Relaxed point defects in Nb5Si3 (I4/mcm)

Each is one defect in a periodic cell, named by the atoms that it adds and removes. Nearby atoms may have rearranged, and its site needn't be the most stable one. Unless it was free, the lattice is the bulk crystal's, which may come from another functional.

Au in place of one Nb atom (AuNb39Si24), relaxed in r2SCAN:
64
Lattice="-6.5861 -6.5861 0 6.5861 -6.5861 0 0 0 11.8817" pbc="T T T"
Si 0.847 -10.742 0.002
Nb -3.289 -9.876 0.002
Si -0.835 -9.045 0.002
Si -4.153 -7.424 0.001
Si 2.464 -7.422 0.002
Au -6.582 -6.583 -0.001
Nb 0.003 -6.585 0
Si -2.456 -5.745 0.002
Si 4.162 -5.741 0.002
Si 0.843 -4.124 0.002
Nb -3.289 -3.29 0.002
Si -0.837 -2.427 0.002
Nb -1.114 -10.96 1.794
Nb 1.107 -8.78 1.759
Nb -2.192 -7.686 1.76
Nb 4.382 -7.702 1.792
Nb -4.372 -5.465 1.794
Nb 2.2 -5.481 1.759
Nb -1.099 -4.389 1.759
Nb 1.123 -2.206 1.793
Si -3.29 -9.877 2.972
Si 0.004 -6.584 2.955
Si -3.289 -3.29 2.972
Si -6.582 -6.583 3.078
Nb 1.109 -10.972 4.184
Nb -1.092 -8.782 4.17
Nb -4.385 -7.688 4.184
Nb 2.201 -7.681 4.17
Nb -2.194 -5.488 4.17
Nb 4.391 -5.479 4.184
Nb 1.1 -4.387 4.17
Nb -1.1 -2.196 4.184
Si -0.846 -10.717 5.942
Nb -3.29 -9.877 5.942
Si 0.851 -9.026 5.942
Si -2.438 -7.431 5.942
Si 4.137 -7.434 5.943
Nb -6.583 -6.584 5.943
Nb 0.004 -6.584 5.942
Si -4.129 -5.734 5.942
Si 2.446 -5.737 5.943
Si -0.843 -4.142 5.943
Nb -3.289 -3.291 5.943
Si 0.853 -2.452 5.942
Nb 1.109 -10.971 7.701
Nb -1.092 -8.781 7.715
Nb -4.384 -7.689 7.7
Nb 2.2 -7.68 7.715
Nb -2.193 -5.488 7.714
Nb 4.391 -5.479 7.701
Nb 1.1 -4.387 7.715
Nb -1.101 -2.196 7.701
Si -6.582 -6.583 8.805
Si -3.29 -9.877 8.913
Si 0.004 -6.584 8.93
Si -3.289 -3.291 8.913
Nb -1.113 -10.96 10.091
Nb 1.107 -8.78 10.125
Nb -2.191 -7.687 10.125
Nb 4.381 -7.702 10.092
Nb -4.373 -5.466 10.091
Nb 2.199 -5.481 10.126
Nb -1.099 -4.389 10.126
Nb 1.122 -2.206 10.091

Au in place of one Si atom (AuNb40Si23), relaxed in r2SCAN:
64
Lattice="-6.5861 -6.5861 0 6.5861 -6.5861 0 0 0 11.8817" pbc="T T T"
Si 0.842 -10.73 0.01
Si -4.143 -7.428 0.01
Si 4.143 -5.744 0.01
Si -0.842 -2.443 0.01
Nb 0 0 0.017
Nb -1.14 -10.919 1.755
Nb 1.094 -8.776 1.767
Nb -2.19 -7.68 1.767
Nb 4.333 -7.726 1.755
Nb 2.19 -5.493 1.767
Nb -4.333 -5.447 1.755
Nb -1.094 -4.396 1.767
Nb 1.14 -2.253 1.755
Si 0 -6.586 2.97
Si -3.293 -3.293 2.97
Si 3.293 -3.293 2.97
Au 0 0 2.97
Nb 1.14 -10.919 4.186
Nb -1.094 -8.776 4.174
Nb -4.333 -7.726 4.186
Nb 2.19 -7.68 4.174
Nb -2.19 -5.493 4.174
Nb 4.333 -5.447 4.186
Nb 1.094 -4.396 4.174
Nb -1.14 -2.253 4.186
Si -0.842 -10.73 5.931
Si 0.846 -9.028 5.949
Si -2.442 -7.432 5.949
Si 4.143 -7.428 5.931
Nb 0 -6.586 5.946
Si -4.143 -5.744 5.931
Si 2.442 -5.741 5.949
Si -0.846 -4.145 5.949
Si 0.842 -2.443 5.931
Nb 0 0 5.924
Nb -3.293 -3.293 5.954
Nb 3.293 -3.293 5.954
Nb 1.097 -10.983 7.71
Nb -1.098 -8.785 7.71
Nb -4.397 -7.683 7.71
Nb 2.199 -7.684 7.71
Nb -2.199 -5.488 7.71
Nb 4.397 -5.489 7.71
Nb 1.098 -4.387 7.71
Nb -1.097 -2.189 7.71
Si 0 -6.586 8.911
Si -3.293 -3.293 8.911
Si 3.293 -3.293 8.911
Si 0 0 8.911
Nb -1.097 -10.983 10.113
Nb 1.098 -8.785 10.113
Nb -2.199 -7.684 10.113
Nb 4.397 -7.683 10.113
Nb -4.397 -5.489 10.113
Nb 2.199 -5.488 10.113
Nb -1.098 -4.387 10.113
Nb 1.097 -2.189 10.113
Si -0.846 -9.028 11.874
Si 2.442 -7.432 11.874
Nb 0 -6.586 11.877
Si -2.442 -5.741 11.874
Si 0.846 -4.145 11.874
Nb -3.293 -3.293 11.869
Nb 3.293 -3.293 11.869
